Relaxed surfaces of InSb2Tl3Se4Te2 (C2/m)

Miller indices refer to the conventional cell with roughly a = 21.9 Å, b = 4.2 Å, c = 8.1 Å, beta = 107.5°. A slab's termination, or an adsorbate's site, needn't be the most stable one. Unless it was free, the lattice is the bulk crystal's, which may come from another functional.

A (20-1) slab (4 In, 8 Sb, 16 Se, 8 Te and 12 Tl atoms), relaxed in r2SCAN:
48
Lattice="8.4994 0 0 2.1248 11.5091 0 0 0 29.2007" pbc="T T F"
Tl 4.245 9.708 7.51
Se 2.202 7.61 8.267
Se 6.29 7.61 8.253
Sb 4.251 5.796 8.591
Sb 8.501 5.27 8.752
Te 2.133 3.376 9.006
Te 6.36 3.371 8.986
Tl 8.488 0.897 9.411
Tl 4.263 0.809 9.569
Se 8.491 10.009 10.529
Se 4.256 10.045 10.579
In 2.125 8.194 10.846
In 6.375 8.193 10.844
Se 4.257 6.261 11.163
Se 8.495 6.254 11.204
Tl 2.142 3.849 12.199
Tl 6.358 3.874 12.171
Te 4.255 1.284 12.784
Te 8.5 1.273 12.777
Sb 8.495 10.589 13.164
Sb 4.259 10.732 13.248
Se 2.107 8.621 13.493
Se 6.396 8.633 13.51
Tl 8.504 6.379 14.542
Tl 4.245 6.321 14.659
Se 2.142 4.078 15.707
Se 6.354 4.067 15.691
Sb 8.49 1.967 15.953
Sb 4.254 2.111 16.037
Te 4.25 11.427 16.424
Te 8.494 11.416 16.417
Tl 6.391 8.826 17.03
Tl 2.108 8.851 17.002
Se 4.254 6.446 17.997
Se 8.492 6.439 18.038
In 2.125 4.506 18.355
In 6.374 4.506 18.356
Se 8.493 2.654 18.622
Se 4.258 2.691 18.672
Tl 6.361 0.381 19.631
Tl 2.136 0.293 19.789
Te 2.117 9.324 20.194
Te 6.389 9.328 20.214
Sb 4.248 7.43 20.449
Sb 8.498 6.903 20.61
Se 2.047 5.09 20.934
Se 6.459 5.089 20.948
Tl 8.504 2.992 21.691

A (20-1) slab (2 In, 4 Sb, 8 Se, 4 Te and 6 Tl atoms), relaxed in r2SCAN with the first 8 atoms held:
24
Lattice="4.2497 0 0 2.1248 11.5091 0 0 0 28.1582" pbc="T T F"
Tl 2.125 3.863 12.238
Te 4.25 1.3 12.835
Sb 4.25 10.649 13.219
Se 2.125 8.666 13.558
Tl 4.25 6.35 14.6
Se 2.125 4.034 15.643
Sb 4.25 2.051 15.981
Te 4.25 11.4 16.365
Tl 4.252 9.56 7.444
Se 2.127 7.591 8.259
Sb 4.25 5.43 8.694
Te 2.126 3.392 8.916
Tl 4.252 0.807 9.679
Se 4.248 9.999 10.45
In 2.125 8.185 10.887
Se 4.253 6.249 11.187
Tl 2.124 8.764 17.098
Se 4.243 6.362 17.943
In 2.126 4.41 18.348
Se 4.252 2.6 18.595
Tl 2.123 0.181 19.877
Te 2.124 9.264 20.156
Sb 4.249 6.994 20.493
Se 2.125 5.131 20.866

A (001) slab (4 In, 8 Sb, 16 Se, 8 Te and 12 Tl atoms), relaxed in r2SCAN:
48
Lattice="8.4994 0 0 2.1248 10.9491 0 0 0 30.0779" pbc="T T F"
Tl 2.029 8.883 7.531
Tl 2.15 1.263 7.64
Tl 4.3 4.587 7.586
Te 4.255 7.307 9.254
Te 8.467 7.309 9.355
Se 0.054 0.248 9.556
Se 4.232 0.206 9.607
Se 2.168 3.578 9.581
Se 6.366 3.582 9.626
Sb 2.128 6.137 10.932
In 4.269 2.469 11.12
Sb 4.296 10.045 11.119
In 8.488 2.446 11.173
Sb 6.359 5.777 11.211
Sb 8.446 9.78 11.227
Se 6.385 1.336 12.684
Se 2.119 1.353 12.652
Se 4.3 4.698 12.707
Se 8.458 4.707 12.657
Te 2.124 8.566 12.901
Te 6.363 8.631 12.95
Tl 6.377 3.658 14.879
Tl 4.28 0.304 14.952
Tl 8.487 0.267 14.963
Tl 4.219 7.096 15.126
Tl 8.511 7.133 15.115
Tl 2.122 3.742 15.199
Te 4.261 9.718 17.128
Te 8.5 9.784 17.177
Se 4.199 2.703 17.371
Se 8.541 2.693 17.421
Se 6.38 6.048 17.426
Se 2.114 6.065 17.394
Sb 2.14 1.623 18.867
In 8.511 4.954 18.905
Sb 2.178 8.569 18.851
In 4.23 4.932 18.958
Sb 6.328 8.305 18.959
Sb 6.371 1.263 19.146
Se 2.133 3.818 20.452
Se 6.332 3.822 20.497
Se 4.267 7.195 20.471
Se 8.445 7.152 20.522
Te 0.033 0.092 20.723
Te 4.245 0.094 20.824
Tl 6.349 6.137 22.438
Tl 4.199 2.814 22.492
Tl 8.595 9.467 22.547

A (30-1) slab (4 In, 8 Sb, 16 Se, 8 Te and 12 Tl atoms), relaxed in r2SCAN:
48
Lattice="4.2497 0 0 0 27.4732 0 0 0 24.4608" pbc="T T F"
Tl 2.125 3.884 7.354
Te 0 6.599 7.399
Se 0 25.151 7.42
Tl 2.125 13.089 7.534
Se 0 15.868 7.469
Se 0 1.3 7.749
Sb 2.125 8.702 7.728
Sb 2.125 17.665 7.732
Se 0 10.808 7.826
Te 0 20.088 7.799
Tl 2.125 22.587 7.937
In 2.125 26.784 7.954
Se 2.125 8.824 10.352
Tl 0 15.071 10.436
Sb 0 1.485 10.47
In 0 10.818 10.503
Te 2.125 3.603 10.621
Tl 0 6.301 10.615
Te 2.125 17.74 10.588
Tl 0 24.574 10.618
Se 2.125 26.897 10.59
Se 2.125 12.609 10.704
Sb 0 20.022 10.736
Se 2.125 21.918 11.182
Se 0 10.389 13.279
Sb 2.125 12.285 13.725
Te 0 1.231 13.84
Tl 2.125 7.733 13.843
Se 0 19.698 13.756
Tl 2.125 26.006 13.846
Se 0 5.409 13.87
Te 0 14.567 13.873
Sb 2.125 3.349 13.991
Tl 2.125 17.236 14.025
In 2.125 21.489 13.958
Se 0 23.482 14.109
In 0 5.523 16.506
Tl 0 9.72 16.524
Se 2.125 21.499 16.634
Se 2.125 3.534 16.711
Te 2.125 12.219 16.661
Sb 0 14.641 16.729
Sb 0 23.605 16.733
Tl 0 19.218 16.927
Se 2.125 7.155 17.041
Se 2.125 16.439 16.992
Tl 0 0.95 17.107
Te 2.125 25.708 17.062

A (311) slab (4 In, 8 Sb, 16 Se, 8 Te and 12 Tl atoms), relaxed in r2SCAN with the first 24 atoms held:
48
Lattice="9.2008 0 0 0.0087 12.6696 0 0 0 24.2363" pbc="T T F"
Se 5.292 8.296 10.305
Se 5.236 4.326 10.446
Tl 7.933 10.292 10.44
Sb 3.401 10.326 10.507
Te 5.499 12.544 10.452
Sb 3.241 2.192 10.624
In 3.321 6.259 10.566
Tl 7.921 6.259 10.566
Tl 7.91 2.226 10.692
Se 1.406 8.192 10.686
Te 1.152 12.643 10.68
Se 1.35 4.222 10.826
Se 3.329 6.159 13.41
Tl 5.97 8.155 13.545
Se 3.273 2.189 13.551
Sb 1.439 8.189 13.612
Te 3.536 10.408 13.557
Sb 1.278 0.056 13.729
In 1.358 4.122 13.671
Tl 5.959 4.122 13.671
Tl 5.947 0.09 13.797
Se 8.644 6.056 13.791
Te 8.39 10.507 13.785
Se 8.588 2.085 13.931
Tl 0.822 12.5 7.307
Te 7.565 2.021 7.438
Se 7.184 6.484 7.409
Se 7.326 10.367 7.351
Tl 0.912 8.395 7.518
Tl 0.83 4.307 7.571
Se 3.465 10.282 7.58
Sb 5.619 12.473 7.587
Te 3.173 2.094 7.668
In 5.406 8.439 7.694
Sb 5.36 4.418 7.759
Se 3.369 6.323 7.774
In 8.474 1.943 16.542
Se 1.31 4.058 16.462
Sb 8.52 5.964 16.477
Te 1.506 8.287 16.568
Sb 8.269 10.578 16.65
Se 1.214 0.1 16.657
Tl 3.767 1.986 16.718
Tl 3.849 6.074 16.665
Se 6.696 3.898 16.828
Te 6.315 8.36 16.799
Se 6.554 0.014 16.886
Tl 3.866 10.551 16.929
